Relaxed structures from a DFT study of an O vacancy near the interface of SiO2 on the polar faces of 4H-SiC

They can include metastable forms and reference structures, such as a clean host or a free molecule. Learned potentials proposed many of the starting structures, and made any amorphous part.

A periodic cell (C91H8O62Si120, charge +1, net moment 1 μB), relaxed in r2SCAN:
281
Lattice="11.0972 0 0 -0.4268 11.089 0 -0.8096 0.6209 25.9901" pbc="T T T"
C 4.067 4.629 0.506
C 4.936 1.628 0.643
C 3.177 7.618 0.628
C 7.965 1.033 0.733
C 0.977 5.294 0.725
C 6.164 6.856 0.698
C 8.281 9.021 0.696
C 10.854 0.106 0.756
C 1.891 2.375 0.754
C 10.018 3.045 0.777
C 7.037 3.882 0.774
C 9.186 6.058 0.815
C 0.187 8.281 0.797
C 5.308 9.808 0.778
C 2.321 10.552 0.751
Si 3.63 2.89 1.234
Si 2.759 5.846 1.171
Si 6.601 2.167 1.346
Si 5.745 5.122 1.296
Si 4.884 8.078 1.334
Si 1.899 8.81 1.341
Si 7.037 10.313 1.27
Si 1.464 0.654 1.375
Si 0.611 3.571 1.38
Si 8.741 4.309 1.391
Si -0.221 6.578 1.433
Si 7.859 7.314 1.352
Si 9.988 9.492 1.374
Si 4.038 11.034 1.358
Si 9.636 1.358 1.491
C 2.754 5.835 3.123
C 6.598 2.142 3.232
C 3.624 2.89 3.16
C 5.733 5.103 3.194
C 7.879 7.311 3.232
C 4.882 8.064 3.216
C 1.908 8.797 3.228
C 7.038 10.303 3.189
C 4.038 11.028 3.237
C 1.472 0.66 3.255
C 9.606 1.38 3.326
C 0.622 3.601 3.258
C 8.739 4.347 3.261
C -0.218 6.563 3.285
C 10.004 9.513 3.254
Si 5.313 3.378 3.841
Si 2.344 4.117 3.819
Si 4.452 6.332 3.822
Si 1.5 7.064 3.849
Si 6.595 8.563 3.836
Si 6.174 0.42 3.858
Si 3.188 1.17 3.854
Si 0.214 1.887 3.917
Si 8.302 2.623 3.889
Si 10.449 4.835 3.89
Si 7.442 5.586 3.854
Si 9.586 7.796 3.886
Si 3.61 9.298 3.862
Si 0.622 10.018 3.877
Si 8.73 10.743 3.896
C 5.316 3.372 5.743
C 2.345 4.116 5.732
C 7.445 5.587 5.746
C 4.457 6.334 5.727
C 1.496 7.065 5.746
C 6.593 8.557 5.736
C 6.172 0.408 5.753
C 3.186 1.164 5.758
C 0.203 1.888 5.793
C 8.3 2.622 5.77
C 10.446 4.841 5.77
C 9.588 7.799 5.77
C 3.61 9.295 5.758
C 0.624 10.021 5.773
C 8.727 10.747 5.778
Si 1.483 0.66 6.403
Si 9.582 1.387 6.387
Si 6.588 2.129 6.377
Si 3.615 2.884 6.385
Si 0.642 3.62 6.381
Si 8.731 4.352 6.373
Si 5.732 5.102 6.36
Si 2.765 5.835 6.38
Si -0.214 6.57 6.371
Si 7.868 7.319 6.363
Si 4.887 8.059 6.37
Si 1.909 8.79 6.388
Si 10.013 9.524 6.399
Si 7.018 10.27 6.395
Si 4.039 11.018 6.389
C 5.729 5.104 8.246
C 7.864 7.325 8.242
C 1.48 0.663 8.296
C 9.579 1.384 8.264
C 6.584 2.119 8.264
C 3.615 2.878 8.287
C 0.645 3.62 8.262
C 8.733 4.349 8.254
C 2.761 5.834 8.281
C -0.211 6.575 8.251
C 4.888 8.057 8.268
C 1.908 8.79 8.282
C 10.013 9.529 8.287
C 7.017 10.273 8.29
C 4.036 11.014 8.289
Si 6.995 3.851 8.841
Si 9.164 6.106 8.831
Si 7.876 0.91 8.919
Si 4.884 1.645 8.939
Si 1.911 2.393 8.927
Si 10.041 3.098 8.856
Si 4.035 4.601 8.917
Si 1.054 5.339 8.911
Si 6.165 6.824 8.889
Si 3.189 7.559 8.915
Si 0.199 8.294 8.904
Si 8.298 9.039 8.907
Si 5.311 9.778 8.922
Si 2.332 10.516 8.918
Si -0.662 11.258 8.914
C 10.052 3.086 10.724
C 6.986 3.841 10.696
C 9.162 6.11 10.683
C 7.878 0.914 10.837
C 1.908 2.401 10.839
C 4.038 4.602 10.829
C 1.051 5.334 10.824
C 6.166 6.823 10.79
C 3.191 7.561 10.825
C 0.192 8.289 10.8
C 8.296 9.038 10.808
C 5.311 9.779 10.832
C 2.327 10.518 10.811
C -0.667 11.266 10.812
C 4.881 1.644 10.873
Si 8.733 4.346 11.112
Si 1.473 0.668 11.42
Si 5.771 5.086 11.392
Si -0.257 6.553 11.4
Si 7.881 7.291 11.392
Si 1.896 8.793 11.424
Si 10.013 9.535 11.409
Si 9.586 1.415 11.463
Si 6.605 2.157 11.456
Si 3.602 2.894 11.502
Si 0.605 3.614 11.463
Si 2.763 5.837 11.454
Si 4.899 8.055 11.46
Si 7.021 10.272 11.45
Si 4.021 10.993 11.48
C 8.738 4.328 12.84
C 1.475 0.67 13.284
C 5.812 5.075 13.28
C -0.284 6.522 13.306
C 7.898 7.262 13.294
C 1.876 8.79 13.305
C 10.014 9.547 13.291
C 6.618 2.169 13.399
C 0.566 3.619 13.429
C 2.78 5.851 13.364
C 4.913 8.05 13.407
C 7.019 10.269 13.352
C 4.018 10.976 13.408
C 9.581 1.439 13.459
C 3.583 2.914 13.473
Si 7.634 5.431 13.806
Si 8.354 2.869 13.896
Si 10.196 4.785 13.862
Si 4.546 6.296 13.913
Si 1.42 7.065 13.901
Si 9.597 7.798 13.851
Si 0.618 10.037 13.902
Si 6.164 0.42 13.969
Si 3.163 1.142 13.973
Si 0.223 1.867 14.006
Si 5.345 3.407 13.968
Si 2.253 4.188 14.049
Si 6.652 8.511 13.965
Si 3.555 9.216 14.031
Si 8.727 10.761 13.96
C 8.717 4.401 15.162
H 1.26 7.135 15.35
O 9.535 7.902 15.495
O 6.04 0.426 15.594
O 2.961 1.026 15.613
O 5.504 3.629 15.611
O 4.772 6.179 15.553
O 6.968 8.524 15.615
O 0.672 10.205 15.556
O 8.726 10.473 15.609
O 0.423 1.655 15.677
O 2.033 4.477 15.68
O 3.331 8.961 15.66
Si 8.469 8.949 16.123
Si 1.533 0.544 16.23
H 8.695 4.44 16.249
Si 5.186 4.936 16.503
Si 6.221 0.761 17.14
H 10.423 1.757 17.077
Si 2.415 5.156 17.103
O 2.438 6.773 17.112
Si 3.08 8.264 17.109
O 7.473 1.777 17.289
O 3.908 4.618 17.451
O 6.288 5.334 17.633
O 8.737 8.807 17.714
O 1.633 0.428 17.839
O 4.918 1.498 17.773
O 4.554 8.181 17.778
O 6.091 10.426 17.888
O 10.049 1.591 17.96
O 2.131 9.135 18.097
O 1.506 4.62 18.333
Si 8.607 2.119 18.374
O 8.656 3.769 18.568
Si 5.508 9.123 18.65
Si 1.475 10.347 18.949
Si 8.285 8.045 19.032
Si 4.577 2.263 19.163
Si 5.822 5.105 19.199
O 6.707 8.133 19.174
O 3.015 2.652 19.267
O 5.528 3.539 19.436
Si 1.897 3.741 19.65
Si 8.643 4.972 19.604
O 0.052 9.978 19.631
H 4.783 5.997 19.693
O 8.156 1.43 19.763
O 4.75 9.612 19.961
O 7.192 5.414 20.09
O 0.527 3.038 20.172
O 2.45 10.748 20.203
O 4.954 1.218 20.324
O 9.116 8.462 20.31
O 9.765 4.868 20.715
Si 4.006 10.828 20.702
Si -0.97 9.657 20.834
O 2.448 4.667 20.886
Si 8.661 1.128 21.27
Si -0.483 3.572 21.324
O 9.21 10.915 21.26
O 9.547 2.433 21.691
O 1.036 6.685 21.755
O -0.204 9.021 22.094
O 7.347 0.922 22.197
Si 1.671 5.254 22.192
O 4.505 10.69 22.231
O 0.434 4.202 22.506
Si 0.203 7.622 22.786
Si 5.62 11.528 23.082
O 9.962 6.791 23.204
O 2.544 5.527 23.515
O 5.237 1.59 23.833
O 8.846 4.447 24.081
O 1.155 7.896 24.06
O 4.09 3.697 24.213
O 9.767 2.025 24.3
O 5.091 5.982 24.309
O 3.945 8.174 24.267
O 6.683 8.243 24.271
O 2.383 10.101 24.324
O 8.71 10.375 24.32
O 6.164 10.645 24.299
O 0.003 11.236 24.321
O 2.634 1.566 24.354
Si 9.588 5.868 24.479
Si 3.689 5.175 24.62
Si 4.076 2.204 24.754
Si 5.331 7.506 24.824
Si 2.454 8.553 24.777
Si 7.322 9.665 24.837
Si 1.503 11.309 24.901
Si 9.637 11.622 24.886
Si 8.804 3.114 25.044
O 7.455 2.129 25.321
O -0.091 5.663 25.28
O 8.537 6.745 25.352
H 1.001 3.007 25.648
H 6.261 4.492 25.67
H -0.642 8.856 25.692
H 4.465 10.437 25.676

A periodic cell (C91H8O62Si120, charge +2), relaxed in r2SCAN:
281
Lattice="11.0972 0 0 -0.4268 11.089 0 -0.8096 0.6209 25.9901" pbc="T T T"
C 4.072 4.647 0.507
C 4.934 1.646 0.636
C 3.177 7.634 0.622
C 10.851 0.133 0.715
C 7.963 1.047 0.723
C 1.894 2.393 0.742
C 10.024 3.058 0.746
C 0.977 5.311 0.714
C 6.166 6.873 0.693
C 8.282 9.037 0.687
C 2.319 10.566 0.738
C 7.038 3.897 0.765
C 9.184 6.072 0.805
C 0.187 8.298 0.785
C 5.307 9.823 0.77
Si 3.63 2.908 1.235
Si 2.759 5.862 1.17
Si 6.601 2.183 1.34
Si 5.749 5.139 1.298
Si 7.86 7.329 1.349
Si 4.884 8.094 1.333
Si 1.898 8.825 1.336
Si 7.035 10.328 1.267
Si 1.463 0.673 1.36
Si 0.613 3.587 1.37
Si 8.742 4.323 1.38
Si -0.222 6.594 1.424
Si 9.99 9.513 1.358
Si 4.036 11.049 1.352
Si 9.634 1.376 1.476
C 2.753 5.848 3.117
C 1.469 0.673 3.24
C 6.597 2.154 3.224
C 3.623 2.904 3.155
C 0.62 3.615 3.246
C 8.74 4.357 3.25
C 5.733 5.117 3.19
C 7.879 7.325 3.226
C 4.881 8.076 3.211
C 1.907 8.81 3.221
C 10.004 9.531 3.238
C 7.036 10.315 3.182
C 4.036 11.04 3.228
C 9.606 1.394 3.31
C -0.22 6.577 3.275
Si 3.185 1.182 3.847
Si 5.313 3.39 3.837
Si 2.342 4.13 3.815
Si 7.444 5.598 3.849
Si 4.451 6.345 3.82
Si 1.498 7.077 3.844
Si 6.594 8.574 3.833
Si 6.172 0.432 3.853
Si 0.212 1.9 3.908
Si 8.301 2.635 3.881
Si 10.447 4.848 3.883
Si 9.585 7.812 3.878
Si 3.608 9.311 3.859
Si 0.621 10.032 3.869
Si 8.729 10.757 3.887
C 6.17 0.418 5.746
C 5.314 3.382 5.738
C 2.343 4.127 5.727
C 7.444 5.597 5.741
C 4.454 6.343 5.724
C 1.493 7.075 5.741
C 6.591 8.566 5.732
C 3.183 1.174 5.75
C 0.201 1.899 5.784
C 8.298 2.633 5.763
C 10.443 4.851 5.763
C 9.586 7.811 5.762
C 3.608 9.305 5.753
C 0.622 10.032 5.765
C 8.725 10.758 5.769
Si 1.481 0.67 6.396
Si 9.58 1.397 6.381
Si 6.586 2.139 6.372
Si 3.612 2.894 6.38
Si 0.64 3.63 6.376
Si 8.729 4.362 6.37
Si 5.731 5.112 6.358
Si 2.762 5.845 6.378
Si -0.217 6.58 6.368
Si 7.866 7.328 6.359
Si 4.885 8.067 6.367
Si 1.907 8.799 6.383
Si 10.011 9.534 6.393
Si 7.016 10.279 6.389
Si 4.036 11.027 6.383
C 5.726 5.111 8.246
C -0.215 6.581 8.249
C 7.861 7.331 8.24
C 1.477 0.67 8.289
C 9.576 1.392 8.258
C 6.58 2.127 8.259
C 3.612 2.886 8.284
C 0.643 3.628 8.259
C 8.729 4.357 8.252
C 2.757 5.841 8.28
C 4.885 8.062 8.266
C 1.905 8.796 8.278
C 10.01 9.535 8.281
C 7.014 10.279 8.285
C 4.032 11.02 8.284
Si 6.991 3.857 8.841
Si 9.16 6.113 8.831
Si 7.872 0.918 8.911
Si 4.881 1.651 8.934
Si 1.908 2.401 8.922
Si 10.038 3.108 8.851
Si 4.032 4.609 8.916
Si 1.051 5.346 8.911
Si 6.163 6.83 8.89
Si 3.186 7.565 8.915
Si 0.196 8.3 8.901
Si 8.296 9.044 8.901
Si 5.306 9.782 8.915
Si 2.327 10.521 8.911
Si -0.666 11.265 8.905
C 10.048 3.096 10.72
C 6.981 3.845 10.7
C 9.157 6.116 10.687
C 7.874 0.919 10.83
C 1.904 2.406 10.837
C 4.035 4.607 10.832
C 1.048 5.341 10.831
C 6.162 6.826 10.799
C 3.187 7.563 10.831
C 0.189 8.291 10.8
C 8.293 9.04 10.804
C 5.304 9.779 10.826
C 2.318 10.519 10.804
C -0.673 11.27 10.806
C 4.876 1.645 10.87
Si 8.728 4.352 11.116
Si 1.467 0.671 11.411
Si 9.584 1.425 11.446
Si 5.766 5.088 11.4
Si -0.263 6.558 11.405
Si 7.878 7.296 11.398
Si 1.891 8.795 11.423
Si 10.01 9.537 11.401
Si 7.015 10.273 11.432
Si 6.599 2.158 11.454
Si 3.599 2.897 11.496
Si 0.603 3.62 11.461
Si 2.761 5.839 11.462
Si 4.894 8.057 11.465
Si 4.012 10.99 11.468
C 8.732 4.334 12.845
C 1.469 0.67 13.28
C 5.809 5.073 13.296
C -0.294 6.527 13.321
C 7.894 7.267 13.315
C 1.868 8.787 13.31
C 10.008 9.551 13.287
C 7.014 10.269 13.33
C 9.58 1.452 13.435
C 6.61 2.163 13.411
C 0.566 3.622 13.436
C 2.78 5.849 13.383
C 4.907 8.049 13.427
C 4.003 10.965 13.395
C 3.582 2.912 13.467
Si 7.629 5.43 13.819
Si 6.149 0.404 13.939
Si 8.349 2.869 13.892
Si 10.192 4.783 13.87
Si 4.548 6.292 13.941
Si 1.414 7.061 13.906
Si 9.592 7.807 13.867
Si 0.613 10.038 13.898
Si 8.721 10.784 13.911
Si 3.161 1.141 13.952
Si 0.219 1.87 13.997
Si 5.338 3.404 13.98
Si 6.645 8.521 13.965
Si 3.54 9.205 14.045
Si 2.257 4.179 14.055
C 8.715 4.389 15.173
H 1.25 7.133 15.354
O 9.527 7.953 15.526
O 2.971 1.026 15.595
O 5.482 3.619 15.632
O 4.79 6.174 15.588
O 6.964 8.576 15.628
O 0.675 10.203 15.559
O 8.715 10.543 15.564
O 5.568 11.405 15.566
O 0.417 1.644 15.675
O 2.069 4.426 15.702
O 3.3 8.919 15.691
Si 8.464 9.031 16.081
Si 1.548 0.547 16.211
H 8.696 4.421 16.262
Si 5.206 4.928 16.539
H 10.394 1.442 16.992
Si 6.111 0.655 17.101
Si 2.413 5.097 17.132
Si 2.98 8.201 17.117
O 2.323 6.717 17.151
O 7.435 1.549 17.315
O 3.931 4.649 17.512
O 4.845 1.468 17.697
O 6.363 5.258 17.652
O 8.745 9.063 17.706
O 1.678 0.447 17.826
O 4.442 8.035 17.831
O 10.033 1.173 17.86
O 5.9 10.335 17.921
O 2.08 9.118 18.13
Si 8.632 1.73 18.346
O 1.531 4.486 18.361
O 8.712 3.322 18.709
Si 5.331 9.027 18.682
Si 1.485 10.385 18.952
Si 4.628 2.18 19.133
Si 8.104 8.834 19.093
Si 6.012 4.966 19.228
O 6.685 8.19 19.165
O 3.097 2.597 19.376
O 5.629 3.409 19.402
O 8.248 0.953 19.742
Si 1.964 3.676 19.698
O 0.054 10.125 19.695
H 5.056 5.897 19.812
Si 8.677 4.161 20.049
O 4.643 9.454 20.048
O 7.396 5.083 20.148
O 5.086 1.078 20.213
O 2.461 10.782 20.208
O 0.636 2.89 20.292
O 8.873 9.106 20.413
O 10.019 4.909 20.503
Si 4.012 10.78 20.716
O 2.443 4.675 20.906
Si -0.896 9.954 20.974
Si 8.65 1.166 21.294
O 9.2 2.833 21.299
Si -0.346 3.668 21.299
O 9.533 11.333 21.559
O 1.037 6.715 21.759
O -0.241 9.041 22.097
O 7.358 0.999 22.217
Si 1.707 5.309 22.215
O 4.527 10.72 22.241
O 0.461 4.232 22.557
Si 0.191 7.642 22.794
Si 5.617 11.568 23.111
O 9.95 6.801 23.184
O 2.566 5.595 23.528
O 5.237 1.64 23.827
O 8.86 4.453 24.043
O 1.141 7.928 24.057
O 9.716 2.02 24.176
O 4.053 3.72 24.194
O 2.637 1.575 24.336
O 5.106 5.995 24.308
O 3.941 8.182 24.258
O 6.673 8.27 24.254
O 2.38 10.115 24.306
O 8.716 10.369 24.292
O 6.185 10.68 24.297
O 0.006 11.267 24.293
Si 9.58 5.882 24.473
Si 3.702 5.201 24.638
Si 4.062 2.234 24.757
Si 5.331 7.523 24.823
Si 2.454 8.569 24.777
Si 7.328 9.675 24.837
Si 9.63 11.637 24.844
Si 1.503 11.322 24.893
Si 8.805 3.118 25.016
O 7.466 2.129 25.305
O -0.095 5.692 25.264
O 8.515 6.744 25.336
H 1.01 3.029 25.636
H 6.261 4.509 25.661
H -0.638 8.872 25.68
H 4.461 10.448 25.668

A periodic cell (C91H8O62Si120, charge +2), relaxed in r2SCAN:
281
Lattice="11.0972 0 0 -0.4268 11.089 0 -0.8096 0.6209 25.9901" pbc="T T T"
C 4.058 4.643 0.497
C 4.934 1.643 0.638
C 3.17 7.632 0.62
C 7.962 1.048 0.73
C 0.971 5.309 0.721
C 6.158 6.869 0.692
C 8.276 9.035 0.691
C 10.851 0.118 0.756
C 1.886 2.388 0.754
C 10.014 3.058 0.78
C 7.033 3.896 0.772
C 9.183 6.073 0.811
C 0.183 8.295 0.8
C 5.306 9.822 0.776
C 2.318 10.567 0.752
Si 3.627 2.906 1.219
Si 2.754 5.86 1.158
Si 6.596 2.181 1.336
Si 5.737 5.136 1.279
Si 7.853 7.327 1.339
Si 4.878 8.09 1.32
Si 1.896 8.824 1.33
Si 7.036 10.327 1.258
Si 4.035 11.05 1.346
Si 1.459 0.667 1.367
Si 0.605 3.585 1.372
Si 8.738 4.323 1.381
Si -0.225 6.591 1.427
Si 9.982 9.506 1.363
Si 9.635 1.371 1.484
C 2.752 5.846 3.126
C 6.597 2.155 3.233
C 3.621 2.902 3.16
C 5.731 5.114 3.192
C 7.877 7.321 3.232
C 4.881 8.074 3.214
C 1.907 8.807 3.227
C 7.036 10.314 3.191
C 4.038 11.039 3.235
C 1.469 0.672 3.255
C 9.603 1.392 3.328
C 0.619 3.612 3.26
C 8.737 4.359 3.264
C -0.221 6.573 3.288
C 10 9.524 3.255
Si 6.174 0.433 3.849
Si 3.187 1.18 3.84
Si 5.312 3.389 3.83
Si 2.34 4.127 3.81
Si 7.44 5.596 3.845
Si 4.452 6.341 3.812
Si 1.497 7.074 3.84
Si 6.595 8.572 3.826
Si 3.609 9.309 3.849
Si 0.211 1.898 3.91
Si 8.3 2.635 3.882
Si 10.446 4.846 3.884
Si 9.583 7.806 3.877
Si 0.621 10.028 3.864
Si 8.729 10.755 3.888
C 5.317 3.38 5.745
C 2.341 4.122 5.738
C 4.46 6.339 5.732
C 6.597 8.563 5.741
C 6.175 0.422 5.757
C 3.187 1.171 5.753
C 0.203 1.896 5.797
C 8.301 2.633 5.779
C 10.444 4.848 5.778
C 7.447 5.594 5.755
C 1.492 7.072 5.75
C 9.588 7.807 5.772
C 3.611 9.304 5.755
C 0.625 10.029 5.769
C 8.729 10.76 5.783
Si 1.486 0.666 6.386
Si 9.585 1.4 6.386
Si 6.59 2.142 6.376
Si 3.615 2.889 6.368
Si 0.637 3.624 6.38
Si 8.732 4.359 6.372
Si 5.736 5.105 6.356
Si 2.764 5.842 6.365
Si -0.218 6.577 6.368
Si 7.874 7.324 6.359
Si 4.888 8.067 6.354
Si 1.91 8.798 6.373
Si 10.016 9.533 6.382
Si 7.019 10.279 6.381
Si 4.04 11.026 6.375
C 1.486 0.665 8.288
C 9.585 1.398 8.285
C 6.591 2.135 8.287
C 3.618 2.88 8.28
C 0.637 3.62 8.285
C 8.737 4.353 8.275
C 5.739 5.1 8.268
C 2.762 5.84 8.275
C -0.219 6.575 8.268
C 7.876 7.324 8.262
C 4.889 8.066 8.261
C 1.91 8.795 8.277
C 10.019 9.534 8.28
C 7.019 10.28 8.286
C 4.041 11.021 8.286
Si 7.879 0.912 8.913
Si 4.887 1.65 8.93
Si 1.919 2.39 8.908
Si 10.028 3.115 8.885
Si 7.021 3.859 8.869
Si 4.028 4.601 8.891
Si 1.059 5.343 8.898
Si 9.164 6.088 8.855
Si 6.162 6.836 8.865
Si 3.19 7.565 8.899
Si 0.203 8.299 8.89
Si 8.305 9.054 8.882
Si 5.313 9.786 8.909
Si 2.339 10.52 8.904
Si -0.652 11.261 8.896
C 7.884 0.914 10.838
C 1.926 2.39 10.821
C 10.036 3.101 10.811
C 7.025 3.855 10.78
C 4.019 4.598 10.81
C 1.058 5.333 10.816
C 9.159 6.079 10.76
C 6.159 6.836 10.771
C 3.193 7.566 10.815
C 0.198 8.288 10.795
C 8.306 9.062 10.79
C 5.315 9.787 10.828
C 2.338 10.518 10.802
C -0.649 11.259 10.797
C 4.888 1.65 10.879
Si 8.751 4.337 11.285
Si 5.728 5.098 11.318
Si 7.875 7.336 11.315
Si 1.489 0.662 11.407
Si 9.601 1.374 11.447
Si 0.648 3.603 11.429
Si 2.761 5.849 11.441
Si -0.23 6.558 11.388
Si 1.904 8.799 11.415
Si 10.027 9.535 11.397
Si 7.017 10.278 11.449
Si 6.607 2.139 11.456
Si 3.608 2.891 11.501
Si 4.891 8.071 11.45
Si 4.026 10.995 11.483
C 8.665 4.397 13.21
C 5.713 5.102 13.22
C 7.876 7.354 13.239
C 1.491 0.665 13.266
C -0.258 6.528 13.306
C 1.881 8.801 13.292
C 10.027 9.525 13.276
C 9.619 1.367 13.416
C 6.615 2.151 13.409
C 0.629 3.581 13.353
C 2.764 5.866 13.353
C 4.901 8.07 13.395
C 7.017 10.284 13.353
C 4.02 10.982 13.413
C 3.607 2.921 13.493
Si 7.39 5.657 13.455
Si 10.441 4.795 13.838
Si 9.607 7.797 13.841
Si 8.354 2.622 13.892
Si 4.49 6.341 13.921
Si 1.444 7.098 13.917
Si 0.628 10.04 13.902
Si 6.151 0.402 14.009
Si 3.168 1.139 13.99
Si 0.253 1.844 13.998
Si 5.364 3.414 13.985
Si 6.614 8.564 13.979
Si 3.547 9.231 14.043
Si 8.738 10.697 13.982
Si 2.276 4.197 14.05
C 9.065 4.063 14.864
H 1.261 7.167 15.36
O 4.787 6.182 15.525
O 9.5 7.822 15.458
O 0.659 10.217 15.542
O 6.074 0.434 15.617
O 2.952 1.021 15.614
O 0.439 1.671 15.648
O 5.659 3.713 15.577
O 1.911 4.528 15.634
H 8.47 4.633 15.585
O 6.964 8.491 15.594
O 3.324 8.956 15.647
O 8.744 10.391 15.611
Si 8.466 8.872 16.18
Si 1.522 0.545 16.252
Si 5.183 4.955 16.524
H 10.426 2.041 17.129
Si 2.387 5.153 17.082
O 2.506 6.764 17.078
Si 3.11 8.278 17.132
Si 6.263 0.772 17.189
O 7.446 1.876 17.276
O 3.85 4.501 17.296
O 6.205 5.392 17.679
O 8.755 8.622 17.716
O 4.898 1.437 17.774
O 4.588 8.25 17.761
O 1.198 11.507 17.844
O 6.19 10.43 17.889
O 9.999 1.794 17.956
O 2.098 9.12 18.064
O 1.492 4.636 18.311
Si 8.559 2.373 18.364
O 8.603 4.018 18.425
Si 5.618 9.105 18.665
Si 8.355 7.738 19.045
Si 1.46 10.32 18.961
Si 4.518 2.237 19.148
O 6.753 8.055 19.126
O 2.956 2.645 19.243
Si 5.797 5.086 19.278
O 5.454 3.517 19.356
Si 8.602 5.296 19.483
Si 1.855 3.753 19.649
O 0.033 9.986 19.62
O 8.119 1.654 19.746
H 4.694 5.936 19.715
O 4.835 9.629 19.953
O 0.478 3.082 20.159
O 7.122 5.301 20.177
O 2.474 10.678 20.187
O 4.903 1.219 20.327
O 9.092 8.47 20.277
O 9.72 4.937 20.6
Si 4.028 10.803 20.691
Si 10.046 9.678 20.786
O 2.411 4.702 20.864
Si 8.638 1.225 21.22
O 9.154 10.985 21.154
Si -0.57 3.677 21.262
O 9.529 2.498 21.712
O 1.04 6.769 21.74
O -0.275 9.088 22.083
O 7.33 0.964 22.162
Si 1.625 5.309 22.162
O 4.514 10.685 22.227
O 0.359 4.301 22.456
Si 0.172 7.694 22.755
Si 5.626 11.55 23.055
O 9.957 6.829 23.201
O 2.512 5.543 23.497
O 5.226 1.597 23.822
O 1.124 7.959 24.045
O 8.836 4.477 24.095
O 4.083 3.716 24.209
O 9.767 2.045 24.31
O 5.075 5.998 24.303
O 3.931 8.188 24.261
O 6.673 8.261 24.271
O 2.402 10.134 24.334
O 8.715 10.384 24.323
O 6.176 10.679 24.287
O 0.002 11.247 24.328
O 2.62 1.597 24.361
Si 9.591 5.897 24.464
Si 3.665 5.195 24.59
Si 4.072 2.221 24.737
Si 5.318 7.522 24.809
Si 2.439 8.576 24.757
Si 7.318 9.684 24.821
Si 1.501 11.331 24.895
Si 9.634 11.637 24.876
Si 8.8 3.135 25.036
O 7.449 2.15 25.324
O -0.092 5.68 25.281
O 8.548 6.778 25.354
H 0.994 3.02 25.648
H 6.256 4.504 25.667
H -0.646 8.866 25.694
H 4.466 10.453 25.672
